Relaxed structures: P42/mnm MgSb2O6(001) on P213 RuSi(100)

1 cell of MgSb2O6(001) on 1 of RuSi(100), with [010] along [010]; the film is strained by +1.1% and +1.1% in the plane and −0.5% along its normal. The learned potential PET-MAD placed the film on the substrate, for up to three pairs of terminations. DFT then relaxed up to 6 Å on each side of the interface, with the rest of the substrate held and the rest of the film rigid, and the same atoms of each slab alone.

The interface (4 Mg, 24 O, 20 Ru, 8 Sb and 20 Si atoms), relaxed in r2SCAN+rVV10:
76
Lattice="4.7012 0 0 0 4.7012 0 0 0 56" pbc="T T F"
Ru 0.489 2.013 7.616
Si 2.884 2.802 7.647
Si 0.423 4.338 8.343
Ru 2.851 0.481 8.498
Si 4.277 1.938 9.837
Ru 1.84 2.915 9.831
Si 1.954 0.434 10.711
Ru 4.151 4.15 10.85
Ru 0.548 1.787 12.069
Si 2.766 2.766 12.222
Si 0.413 4.288 13.042
Ru 2.915 0.565 13.194
Ru 1.786 2.915 14.415
Si 4.288 1.938 14.567
Si 1.938 0.413 15.392
Ru 4.136 4.136 15.544
Ru 0.565 1.786 16.765
Si 2.763 2.763 16.917
Si 0.413 4.288 17.743
Ru 2.915 0.565 17.895
Ru 1.786 2.915 19.116
Si 4.288 1.938 19.268
Si 1.938 0.413 20.094
Ru 4.136 4.136 20.246
Ru 0.565 1.786 21.467
Si 2.763 2.763 21.619
Si 0.413 4.288 22.444
Ru 2.915 0.565 22.596
Ru 1.786 2.915 23.817
Si 4.288 1.938 23.969
Si 1.933 0.413 24.796
Ru 4.142 4.132 24.935
Ru 0.533 1.807 26.164
Si 2.741 2.775 26.309
Si 0.419 4.281 27.148
Ru 2.862 0.524 27.217
Si 4.297 1.877 28.558
Ru 1.788 2.781 28.607
Si 1.776 0.407 29.347
Ru 4.285 4.303 29.506
O 2.694 0.468 30.797
Sb 1.67 2.552 31.261
O 0.061 3.61 31.344
O 0.795 1.406 32.711
Mg 3.969 4.694 32.75
O 2.564 3.208 32.878
Sb 1.593 2.269 34.343
O 3.042 0.881 34.35
O 0.201 3.708 34.357
O 0.669 1.332 35.8
O 2.533 3.21 35.806
Sb 3.949 4.615 35.835
O 3.071 0.82 37.38
Mg 1.604 2.272 37.38
O 0.14 3.725 37.381
Sb 3.955 4.623 38.929
O 0.675 1.336 38.959
O 2.539 3.202 38.958
O 3.023 0.854 40.405
Sb 1.605 2.273 40.436
O 0.185 3.689 40.406
O 0.706 1.387 41.984
O 2.503 3.157 41.984
Mg 3.955 4.623 41.985
O 3.016 0.856 43.536
O 0.192 3.692 43.537
Sb 1.604 2.273 43.551
O 0.668 1.341 45.034
O 2.541 3.205 45.032
Sb 3.954 4.625 44.986
O 3.031 0.843 46.516
O 0.177 3.707 46.517
Mg 1.602 2.274 46.819
Sb 3.955 4.627 47.986
O 0.534 1.208 48.417
O 2.675 3.347 48.42

The strained slab of P42/mnm MgSb2O6(001) alone (4 Mg, 24 O and 8 Sb atoms), relaxed in r2SCAN+rVV10:
36
Lattice="4.7012 0 0 0 4.7012 0 0 0 30.72" pbc="T T F"
O 2.853 0.995 6.619
O 0.307 3.539 6.618
Sb 1.58 2.267 7.061
Mg 3.931 4.618 8.239
O 0.663 1.349 8.527
O 2.498 3.187 8.526
O 2.997 0.856 10.019
O 0.164 3.68 10.019
Sb 1.58 2.268 10.065
O 0.645 1.327 11.505
O 2.515 3.209 11.505
Sb 3.931 4.619 11.496
O 3.046 0.817 13.058
Mg 1.579 2.268 13.058
O 0.115 3.721 13.059
O 0.651 1.332 14.637
O 2.515 3.198 14.636
Sb 3.931 4.619 14.607
O 2.998 0.851 16.083
Sb 1.581 2.269 16.114
O 0.161 3.685 16.084
O 0.682 1.384 17.662
O 2.478 3.153 17.662
Mg 3.931 4.619 17.663
O 2.992 0.852 19.214
Sb 1.579 2.269 19.229
O 0.168 3.688 19.215
O 0.644 1.337 20.712
O 2.516 3.201 20.71
Sb 3.93 4.621 20.664
O 3.007 0.84 22.194
O 0.152 3.703 22.195
Mg 1.578 2.27 22.497
Sb 3.93 4.623 23.664
O 0.51 1.204 24.094
O 2.65 3.343 24.098
